Relaxed point defects in LaV3O9 (P21/m)

Each is one defect in a periodic cell, named by the atoms that it adds and removes. Nearby atoms may have rearranged, and its site needn't be the most stable one. Unless it was free, the lattice is the bulk crystal's, which may come from another functional.

P in place of one O atom (La6O53PV18, atomic moments summing to 2.8 μB), loosely relaxed in r2SCAN:
78
Lattice="0 -9.4881 0 -6.2634 0 7.3531 -8.659 0 -7.2817" pbc="T T T"
O -7.708 -5.013 -6.219
O -7.729 -0.05 -6.219
O -7.541 -2.499 -5.317
V -6.839 -4.204 -5.069
V -6.797 -0.837 -5.091
V -10.443 -7.076 -4.763
O -8.802 -7.245 -4.685
V -5.533 -7.282 -4.646
O -11.33 -8.485 -4.095
O -11.134 -5.57 -4.064
O -6.111 -8.839 -3.994
O -6.292 -5.803 -3.997
O -7.42 -3.962 -3.2
O -7.635 -0.995 -3.232
O -4.837 -2.367 -2.607
O -9.876 -2.669 -2.503
V -8.236 -2.535 -2.513
V -3.191 -2.252 -2.542
V -11.678 -8.803 -2.217
V -11.844 -5.478 -2.194
V -6.778 -9.113 -2.123
V -6.898 -5.612 -2.134
O -6.248 -7.272 -1.89
O -10.974 -7.062 -1.948
O -13.342 -5.926 -1.687
O -3.364 -8.326 -1.642
O -8.453 -5.808 -1.635
O -3.327 -5.65 -1.598
O -13.093 -8.633 -1.39
O -10.188 -0.173 -1.347
O -5.974 -4.821 -0.966
O -5.843 -0.319 -0.968
O -11.074 -4.656 -0.912
O -7.859 -2.496 -0.871
O -2.893 -2.267 -0.889
P -8.869 -8.902 -0.779
O -12.781 -2.363 -0.806
La -4.63 -6.992 0.006
La -5.335 -2.558 -0.002
La -0.387 -2.23 -0.02
La -14.537 -7.264 0.053
La -10.302 -2.533 0.082
La -9.887 -6.425 0.258
O -8.809 -0.043 0.681
O -7.205 -6.987 0.877
O -2.073 -7.043 0.87
O -4.041 -9.288 1.043
O -3.988 -4.729 0.994
O -8.949 -4.498 0.997
O -12.155 -7.227 1.062
O -1.609 -3.611 1.646
O -11.569 -1.112 1.595
O -1.663 -0.926 1.614
O -11.566 -3.927 1.742
O -6.507 -3.64 1.818
O -6.439 -1.021 1.779
O -3.891 -2.333 1.975
O -8.824 -2.257 2.09
V -3.109 -3.986 2.207
V -3.182 -0.632 2.184
V -8.057 -3.869 2.304
V -7.935 -0.613 2.264
V -6.817 -6.975 2.5
O -5.156 -6.952 2.483
O -10.15 -7.116 2.683
O -7.523 -8.434 3.231
O -7.596 -5.544 3.249
O -3.834 -3.876 4.082
O -3.608 -0.975 4.102
O -8.701 -0.764 4.136
O -8.662 -3.721 4.169
V -4.453 -2.359 4.828
O -6.106 -2.229 4.821
V -8.128 -8.674 5.133
V -8.083 -5.324 5.176
O -7.342 -7.014 5.348
O -7.211 -9.414 6.327
O -7.186 -4.525 6.317

P in place of one O atom (La6O53PV18, charge +2, atomic moments summing to 2.8 μB), loosely relaxed in r2SCAN:
78
Lattice="0 -9.4881 0 -6.2634 0 7.3531 -8.659 0 -7.2817" pbc="T T T"
O -7.655 -4.743 -6.427
O -7.59 -9.249 -6.133
O -7.487 -2.257 -5.445
V -6.891 -3.936 -5.204
V -6.695 -0.603 -5.036
O -9.963 -3.953 -4.845
V -10.376 -7.313 -4.71
O -8.731 -7.171 -4.68
O -11.06 -8.818 -3.997
O -5.974 -8.444 -3.999
O -6.376 -5.442 -3.97
O -11.242 -5.96 -3.946
P -8.905 -3.725 -3.716
O -7.366 -0.738 -3.199
O -9.448 -2.5 -2.933
O -8.772 -4.905 -2.619
V -3.177 -2.363 -2.578
O -4.815 -2.231 -2.598
V -11.651 -9.09 -2.171
V -6.708 -8.692 -2.218
V -6.995 -5.304 -2.237
V -11.778 -5.753 -2.085
V -8.728 -1 -1.944
O -10.93 -7.366 -1.81
O -6.385 -6.921 -1.789
O -8.389 -8.64 -1.589
O -3.275 -8.502 -1.588
O -13.303 -6.123 -1.614
O -3.411 -5.839 -1.618
O -13.039 -8.835 -1.366
O -6.225 -4.212 -1.304
O -10.473 -0.623 -1.324
O -5.746 -9.382 -1.059
O -10.973 -4.914 -0.873
O -2.871 -2.377 -0.92
O -12.826 -2.507 -0.848
O -8.094 -1.871 -0.699
La -0.406 -2.405 -0.088
La -5.297 -2.184 -0.018
La -4.522 -7.297 0.099
La -14.556 -7.23 0.073
La -9.549 -7.076 0.222
La -10.407 -2.726 0.233
O -2.045 -7.292 0.923
O -8.84 -4.754 0.946
O -7.05 -7.08 0.962
O -11.992 -7.025 1.024
O -3.941 -5.062 1.095
O -3.993 -0.106 1.05
O -9.076 -9.246 1.21
O -6.514 -3.618 1.645
O -1.523 -1.136 1.589
O -6.636 -0.907 1.574
O -11.491 -0.971 1.665
O -11.493 -3.773 1.922
O -3.746 -2.548 1.934
O -8.814 -2.365 2.083
V -7.993 -4.027 2.224
V -3.059 -0.923 2.179
V -8.114 -0.634 2.248
V -3.197 -4.338 2.372
O -5.054 -7.234 2.602
V -6.699 -7.096 2.609
V -11.704 -6.887 2.664
O -10.059 -6.791 2.691
O -7.479 -8.563 3.278
O -7.377 -5.564 3.273
O -8.772 -3.9 4.105
O -3.717 -1.11 4.054
O -8.613 -0.892 4.146
O -3.849 -4.102 4.162
O -6.157 -2.466 4.785
V -4.505 -2.548 4.792
V -8.036 -8.803 5.165
V -8.18 -5.43 5.171
O -7.347 -7.098 5.341
O -7.078 -0.034 6.335
O -7.361 -4.664 6.403

Ba in place of one La atom (BaLa5O54V18, charge +1), loosely relaxed in r2SCAN:
78
Lattice="0 -9.4881 0 -6.2634 0 7.3531 -8.659 0 -7.2817" pbc="T T T"
Ba -8.52 -7.115 -7.077
O -7.717 -4.692 -6.301
O -7.722 -0.05 -6.296
O -7.571 -2.372 -5.217
V -6.787 -4.054 -5.094
V -6.787 -0.689 -5.093
O -8.676 -7.115 -4.395
V -10.291 -7.113 -4.254
O -6.147 -8.61 -4.085
O -6.147 -5.622 -4.085
O -10.794 -8.911 -3.871
O -10.795 -5.316 -3.871
O -7.473 -3.896 -3.206
O -7.474 -0.848 -3.205
O -9.888 -2.372 -2.621
V -8.222 -2.372 -2.602
O -4.944 -2.37 -2.571
V -3.291 -2.371 -2.573
V -11.77 -8.828 -2.281
O -10.904 -7.113 -2.301
V -11.77 -5.398 -2.28
V -6.792 -8.794 -2.176
V -6.792 -5.437 -2.177
O -6.016 -7.116 -1.981
O -13.21 -7.82 -1.73
O -13.21 -6.407 -1.73
O -8.279 -8.447 -1.546
O -8.28 -5.783 -1.548
O -3.224 -8.467 -1.402
O -3.224 -5.761 -1.404
O -12.831 -2.368 -1.122
O -11.014 -4.695 -1.024
O -5.885 -4.654 -1.024
O -5.885 -0.09 -1.024
O -11.015 -0.046 -1.026
O -7.905 -2.374 -0.95
O -2.963 -2.375 -0.93
La -0.309 -2.371 -0.053
La -10.32 -2.371 0.022
La -5.425 -2.371 -0.044
La -9.451 -7.115 0.127
La -4.57 -7.114 0.11
O -9.048 -9.429 1.021
O -11.852 -7.116 0.962
O -7.012 -7.114 1.036
O -9.047 -4.8 1.02
O -4.118 -9.419 1.231
O -4.117 -4.806 1.229
O -1.753 -3.663 1.423
O -1.755 -1.078 1.422
O -2.254 -7.114 1.472
O -11.574 -3.681 1.617
O -6.659 -3.667 1.587
O -11.576 -1.061 1.615
O -6.66 -1.074 1.586
O -8.908 -2.37 2.045
V -8.141 -4.051 2.203
V -8.141 -0.689 2.203
V -3.085 -4.084 2.287
V -3.084 -0.654 2.287
O -3.84 -2.369 2.529
V -11.62 -7.116 2.615
O -9.968 -7.116 2.711
V -6.723 -7.114 2.703
O -5.074 -7.112 2.739
O -7.47 -8.682 3.215
O -7.471 -5.548 3.214
O -8.849 -3.889 4.096
O -8.85 -0.852 4.097
O -4.112 -4.164 4.175
O -4.113 -0.574 4.174
V -4.606 -2.369 4.533
O -6.229 -2.369 4.61
V -8.103 -8.827 5.109
O -7.381 -7.114 5.11
V -8.102 -5.402 5.108
O -7.061 -4.61 6.13
O -7.062 -0.131 6.132

Ba in place of one La atom (BaLa5O54V18, atomic moments summing to 0.8 μB), loosely relaxed in r2SCAN:
78
Lattice="0 -9.4881 0 -6.2634 0 7.3531 -8.659 0 -7.2817" pbc="T T T"
O -7.706 -4.693 -6.276
O -7.696 -0.092 -6.29
O -7.557 -2.383 -5.16
V -6.775 -4.056 -5.073
V -6.771 -0.702 -5.067
V -10.466 -7.11 -4.57
O -8.831 -7.12 -4.509
O -6.153 -8.604 -4.078
O -6.135 -5.622 -4.072
O -11.164 -8.688 -4.024
O -11.151 -5.527 -4.02
O -7.455 -3.913 -3.191
O -7.45 -0.844 -3.191
O -9.826 -2.369 -2.6
V -8.177 -2.376 -2.574
O -4.91 -2.376 -2.594
V -3.257 -2.374 -2.582
V -11.762 -8.809 -2.175
V -6.795 -8.796 -2.176
V -11.754 -5.403 -2.17
V -6.795 -5.44 -2.17
O -10.98 -7.104 -2.049
O -6.019 -7.116 -1.997
O -13.277 -8.491 -1.689
O -8.279 -8.444 -1.558
O -3.341 -8.449 -1.564
O -13.26 -5.713 -1.634
O -8.278 -5.789 -1.541
O -3.33 -5.77 -1.546
O -5.892 -4.658 -1.018
O -10.884 -4.612 -0.979
O -10.897 -0.089 -0.966
O -5.897 -0.089 -1.019
O -7.872 -2.373 -0.923
O -2.927 -2.373 -0.94
O -12.844 -2.372 -0.824
La -5.374 -2.364 -0.031
La -10.32 -2.332 -0.003
La -0.326 -2.346 0.013
Ba -14.58 -7.146 0.143
La -9.515 -7.139 0.066
La -4.592 -7.127 0.076
O -11.853 -7.115 0.987
O -7.036 -7.12 1
O -9.008 -9.405 1.051
O -4.072 -9.393 1.069
O -2.202 -7.111 1.085
O -9.016 -4.856 1.061
O -4.062 -4.843 1.061
O -1.673 -3.703 1.543
O -11.557 -3.693 1.636
O -6.636 -3.701 1.573
O -6.629 -1.062 1.595
O -1.676 -1.035 1.554
O -11.542 -1.074 1.688
O -8.882 -2.379 2.025
O -3.924 -2.374 1.991
V -8.118 -4.058 2.204
V -3.153 -4.039 2.198
V -8.113 -0.698 2.211
V -3.155 -0.7 2.205
V -11.614 -7.117 2.64
O -9.965 -7.129 2.736
V -6.726 -7.117 2.654
O -5.079 -7.111 2.666
O -7.443 -8.674 3.236
O -7.44 -5.56 3.238
O -8.813 -3.883 4.087
O -3.767 -3.82 4.092
O -8.816 -0.865 4.087
O -3.741 -0.935 4.1
O -6.172 -2.357 4.788
V -4.518 -2.37 4.808
V -8.138 -8.806 5.107
V -8.128 -5.422 5.109
O -7.405 -7.113 5.167
O -7.224 -4.62 6.243
O -7.236 -0.113 6.246

Ba in place of one La atom (BaLa11O108V36, charge -1), relaxed in r2SCAN:
156
Lattice="6.2634 -9.4881 -7.3531 6.2634 9.4881 -7.3531 8.659 -9.4881 7.2817" pbc="T T T"
O 13.601 -2.431 -12.646
V 10.678 2.37 -11.989
O 9.972 0.802 -11.422
O 13.729 -3.913 -10.62
O 13.724 -0.88 -10.623
O 11.346 -2.376 -10.01
V 12.993 -2.394 -9.98
V 9.472 -5.429 -9.594
V 14.396 -5.437 -9.583
V 9.361 0.668 -9.576
V 9.36 4.075 -9.579
O 10.142 2.372 -9.459
O 7.958 -5.734 -9.097
O 12.908 -5.794 -8.976
O 17.813 -5.78 -9.029
O 7.88 1.043 -8.963
O 7.879 3.701 -8.965
O 10.321 -4.63 -8.393
O 15.279 -4.636 -8.43
O 10.284 -0.097 -8.429
O 8.32 -2.385 -8.256
O 13.3 -2.391 -8.329
La 16.619 -7.119 -7.359
La 10.838 -2.373 -7.409
La 11.631 2.372 -7.406
Ba 6.605 -7.118 -7.295
La 11.662 -7.118 -7.345
La 6.654 2.371 -7.333
O 9.208 2.377 -6.467
O 7.215 -9.595 -6.37
O 9.32 -7.118 -6.422
O 14.176 -7.119 -6.433
O 7.217 -4.64 -6.369
O 12.159 0.072 -6.391
O 12.183 -9.362 -6.318
O 17.098 -9.407 -6.35
O 18.963 -7.119 -6.339
O 12.182 -4.879 -6.318
O 17.095 -4.832 -6.349
O 7.204 0.147 -6.298
O 7.198 4.597 -6.297
O 14.557 -10.536 -5.781
O 19.499 -10.508 -5.815
O 14.557 -3.705 -5.787
O 14.543 -1.063 -5.836
O 9.593 -0.999 -5.788
O 9.628 -10.601 -5.723
O 9.631 -3.633 -5.72
O 17.261 -11.872 -5.415
O 12.296 -11.848 -5.39
O 12.297 -2.392 -5.392
O 7.342 -2.313 -5.292
V 13.07 -10.174 -5.175
V 18.003 -10.189 -5.201
V 13.072 -4.067 -5.177
V 13.055 -0.701 -5.227
V 8.114 -0.643 -5.158
V 8.109 5.388 -5.158
V 8.128 -10.228 -5.15
V 8.129 -4.006 -5.149
V 9.538 -7.117 -4.767
V 14.483 -7.119 -4.782
V 4.538 2.376 -4.786
O 6.187 2.375 -4.753
V 9.535 2.376 -4.819
O 11.186 2.373 -4.808
O 16.13 -7.123 -4.741
O 6.046 -7.119 -4.563
O 11.18 -7.119 -4.648
O 8.735 -8.628 -4.167
O 8.735 -5.606 -4.167
O 13.751 -8.631 -4.134
O 13.755 -5.606 -4.134
O 3.708 -5.549 -4.07
O 3.809 0.868 -4.142
O 8.8 0.897 -4.12
O 3.808 3.881 -4.136
O 8.8 3.855 -4.117
O 12.361 -13.369 -3.347
O 17.501 -13.314 -3.336
O 12.421 -10.365 -3.295
O 17.333 -10.387 -3.303
O 7.466 -3.862 -3.269
O 12.42 -3.875 -3.298
O 17.332 -3.846 -3.307
O 12.361 -0.872 -3.346
O 7.474 -0.826 -3.267
O 15.011 -11.949 -2.658
O 10.021 -11.844 -2.655
O 5.093 -2.36 -2.66
O 10.021 -2.391 -2.652
O 15.011 -2.277 -2.668
V 11.673 -11.867 -2.642
V 16.662 -11.898 -2.626
V 11.672 -2.374 -2.641
V 6.739 -2.344 -2.627
V 13.028 -14.924 -2.321
V 8.116 -8.802 -2.27
V 13.092 -8.81 -2.256
V 8.118 -5.428 -2.269
V 13.094 -5.426 -2.257
V 13.027 0.683 -2.322
V 3.21 0.685 -2.246
V 8.135 0.7 -2.231
O 8.894 -7.116 -2.106
O 13.856 -7.118 -2.073
O 3.98 2.373 -2.055
O 8.9 2.376 -2.031
O 6.632 -8.44 -1.653
O 6.634 -5.789 -1.651
O 1.696 0.989 -1.749
O 11.549 1.03 -1.678
O 11.606 -8.451 -1.636
O 11.608 -5.782 -1.634
O 6.645 1.054 -1.627
O 13.934 -14.141 -1.174
O 13.932 -0.097 -1.172
O 9.017 -9.574 -1.109
O 13.99 -9.616 -1.122
O 9.021 -4.659 -1.107
O 4.021 -4.646 -1.081
O 13.993 -4.619 -1.126
O 9.017 -0.102 -1.077
O 12 -11.89 -0.997
O 7.044 -2.351 -0.975
O 12 -2.351 -0.996
O 4.06 -0.115 -1.045
O 2.057 -2.358 -0.912
La 14.54 -11.953 -0.07
La 9.55 -11.868 -0.078
La 4.576 -2.372 -0.062
La 9.55 -2.364 -0.075
La 14.541 -2.283 -0.076
La 10.328 -7.115 -0.041
O 12.877 -7.113 0.847
O 7.85 -7.119 0.878
O 10.884 -9.378 0.984
O 10.883 -4.855 0.991
O 5.893 -4.821 0.96
O 13.232 -13.216 1.535
O 13.272 -10.556 1.5
O 8.278 -3.689 1.515
O 13.271 -3.676 1.5
O 3.323 -3.744 1.56
O 10.997 -11.849 1.934
V 11.795 -10.178 2.121
V 6.791 -4.051 2.125
V 11.795 -4.052 2.126
V 11.737 -13.534 2.15
V 8.163 -7.12 2.532
O 9.81 -7.12 2.54
O 7.442 -8.662 3.144
O 7.441 -5.579 3.142
O 11.242 -10.404 4.01
V 10.398 -11.818 4.719
O 7.492 -7.12 5.107
